Relaxed structures: I4/mmm MoSi2(110) on R-3m TlBiS2(10-14)

4 cells of MoSi2(110) on 2 of TlBiS2(10-14), with [3-3-1] along [1-210]; the film is strained by +4.8% and −3.2% in the plane and +0.0% along its normal. The learned potential PET-MAD placed the film on the substrate, for up to three pairs of terminations. DFT then relaxed up to 6 Å on each side of the interface, with the rest of the substrate held and the rest of the film rigid, and the same atoms of each slab alone.

The interface (16 Bi, 24 Mo, 32 S, 48 Si and 16 Tl atoms), relaxed in r2SCAN+rVV10:
136
Lattice="8.201 0 0 0 8.7439 0 0 0 50.4" pbc="T T F"
Tl 2.053 3.996 7.677
Tl 6.154 3.996 7.677
S 4.098 6.498 7.888
S 8.198 6.498 7.888
Bi 2.046 8.302 7.998
Bi 6.147 8.302 7.998
S 4.097 1.662 8.061
S 8.197 1.662 8.061
S 2.055 8.417 10.592
S 6.156 8.417 10.592
Bi 0.005 1.71 10.734
Bi 4.105 1.71 10.734
S 2.057 3.604 10.913
S 6.157 3.604 10.913
Tl 0.007 6.008 10.86
Tl 4.108 6.008 10.86
S 0 1.541 13.703
S 4.101 1.541 13.703
Bi 2.05 3.501 13.848
Bi 6.151 3.501 13.848
Tl 2.05 7.873 13.848
Tl 6.151 7.873 13.848
S 0 5.462 13.994
S 4.101 5.462 13.994
S 2.05 3.464 16.689
S 6.151 3.464 16.689
Tl 0 1.052 16.834
Tl 4.101 1.052 16.834
Bi 0 5.424 16.834
Bi 4.101 5.424 16.834
S 2.05 7.385 16.979
S 6.151 7.385 16.979
S 0 5.387 19.674
S 4.101 5.387 19.674
Tl 2.05 2.975 19.819
Tl 6.151 2.975 19.819
Bi 2.05 7.347 19.819
Bi 6.151 7.347 19.819
S 0 0.564 19.965
S 4.101 0.564 19.965
S 2.05 7.31 22.66
S 6.151 7.31 22.66
Bi 0 0.526 22.805
Bi 4.101 0.526 22.805
Tl 0 4.898 22.805
Tl 4.101 4.898 22.805
S 2.05 2.487 22.95
S 6.151 2.487 22.95
S 8.129 0.52 25.541
S 4.022 0.554 25.528
Bi 2.115 2.563 25.613
Bi 6.202 2.568 25.634
S 4.032 4.41 25.72
S 8.115 4.459 25.706
Tl 2.063 6.902 25.901
Tl 6.152 6.91 25.902
Tl 4.533 0.027 28.788
Tl 0.564 0.355 28.758
Bi 0.601 4.515 29.032
Bi 4.707 4.544 29.116
S 2.544 2.749 29.344
S 2.157 6.64 29.418
S 6.3 2.322 29.515
S 6.685 6.554 29.677
Si 6.891 3.311 31.612
Mo 1.434 3.353 31.642
Si 2.824 5.535 31.623
Si 6.956 7.771 31.592
Si 0.122 1.136 31.734
Si 2.85 1.085 31.674
Mo 5.471 5.466 31.74
Mo 5.489 1.145 31.766
Mo 1.476 7.687 31.75
Si 4.164 7.712 31.776
Si 4.132 3.305 31.875
Si 0.102 5.506 31.852
Si 6.166 0.055 33.944
Si 2.062 2.233 33.94
Mo 7.57 2.242 33.94
Si 6.147 4.428 33.941
Si 2.08 6.617 33.943
Mo 7.539 6.62 33.945
Si 0.728 0.039 33.957
Mo 3.442 0.042 33.979
Si 4.846 2.2 33.981
Si 0.743 4.397 33.981
Mo 3.421 4.409 33.987
Si 4.83 6.585 33.956
Si 0.01 1.15 36.209
Si 2.772 1.131 36.225
Mo 5.5 1.138 36.216
Mo 1.388 3.325 36.215
Si 4.11 3.333 36.22
Si 6.877 3.317 36.222
Si 0.007 5.524 36.214
Si 2.772 5.504 36.233
Mo 5.498 5.508 36.214
Mo 1.393 7.696 36.211
Si 4.116 7.702 36.221
Si 6.877 7.686 36.226
Si 0.723 0.039 38.475
Mo 3.445 0.045 38.476
Si 6.163 0.052 38.478
Si 2.062 2.238 38.478
Si 4.824 2.225 38.475
Mo 7.545 2.231 38.476
Si 0.723 4.411 38.475
Mo 3.445 4.417 38.476
Si 6.163 4.424 38.478
Si 2.062 6.61 38.478
Si 4.824 6.597 38.475
Mo 7.545 6.603 38.476
Si 0.017 1.143 40.74
Si 2.774 1.136 40.74
Mo 5.497 1.139 40.701
Mo 1.397 3.325 40.701
Si 4.118 3.33 40.74
Si 6.874 3.322 40.74
Si 0.017 5.516 40.74
Si 2.774 5.508 40.74
Mo 5.497 5.511 40.701
Mo 1.397 7.697 40.701
Si 4.118 7.702 40.74
Si 6.874 7.694 40.74
Mo 3.453 0.049 42.888
Mo 7.554 2.235 42.888
Mo 3.453 4.421 42.888
Mo 7.554 6.607 42.888
Si 0.772 0.033 42.975
Si 6.133 0.066 42.974
Si 4.873 2.219 42.975
Si 2.033 2.252 42.974
Si 0.772 4.405 42.975
Si 6.133 4.438 42.974
Si 2.033 6.624 42.974
Si 4.873 6.591 42.975

The strained slab of I4/mmm MoSi2(110) alone (24 Mo and 48 Si atoms), relaxed in r2SCAN+rVV10:
72
Lattice="8.201 0 0 0 8.7439 0 0 0 25.6" pbc="T T F"
Si 2.869 1.128 7.152
Mo 5.522 1.146 7.226
Si 8.176 1.165 7.152
Mo 1.422 3.332 7.226
Si 6.97 3.314 7.152
Si 4.075 3.351 7.152
Si 2.869 5.5 7.152
Mo 5.522 5.518 7.226
Si 8.176 5.537 7.152
Mo 1.422 7.704 7.226
Si 4.075 7.723 7.152
Si 6.97 7.686 7.152
Si 0.758 0.041 9.388
Mo 3.472 0.053 9.428
Si 6.186 0.066 9.388
Si 4.859 2.227 9.388
Mo 7.572 2.239 9.428
Si 2.086 2.252 9.388
Si 0.758 4.413 9.388
Mo 3.472 4.425 9.428
Si 6.186 4.438 9.388
Si 2.086 6.624 9.388
Si 4.859 6.599 9.388
Mo 7.572 6.611 9.428
Si 2.799 1.143 11.666
Mo 5.522 1.147 11.666
Si 0.045 1.15 11.666
Mo 1.422 3.333 11.666
Si 4.145 3.336 11.666
Si 6.899 3.329 11.666
Si 0.045 5.522 11.666
Si 2.799 5.515 11.666
Mo 5.522 5.519 11.666
Mo 1.422 7.705 11.666
Si 4.145 7.708 11.666
Si 6.899 7.701 11.666
Si 0.751 0.047 13.921
Mo 3.472 0.053 13.921
Si 6.19 0.06 13.923
Si 2.09 2.246 13.923
Si 4.851 2.233 13.921
Mo 7.572 2.24 13.921
Si 0.751 4.419 13.921
Mo 3.472 4.426 13.921
Si 6.19 4.432 13.923
Si 2.09 6.618 13.923
Si 4.851 6.605 13.921
Mo 7.572 6.611 13.921
Mo 5.525 1.147 16.146
Mo 1.424 3.333 16.146
Mo 5.525 5.519 16.146
Mo 1.424 7.705 16.146
Si 2.801 1.144 16.185
Si 0.045 1.152 16.186
Si 4.145 3.338 16.186
Si 6.902 3.33 16.185
Si 0.045 5.524 16.186
Si 2.801 5.516 16.185
Si 4.145 7.71 16.186
Si 6.902 7.702 16.185
Mo 3.481 0.057 18.333
Mo 7.581 2.243 18.333
Mo 3.481 4.429 18.333
Mo 7.581 6.615 18.333
Si 0.8 0.041 18.421
Si 6.16 0.074 18.419
Si 4.9 2.227 18.421
Si 2.06 2.26 18.419
Si 0.8 4.413 18.421
Si 6.16 4.446 18.419
Si 2.06 6.632 18.419
Si 4.9 6.599 18.421
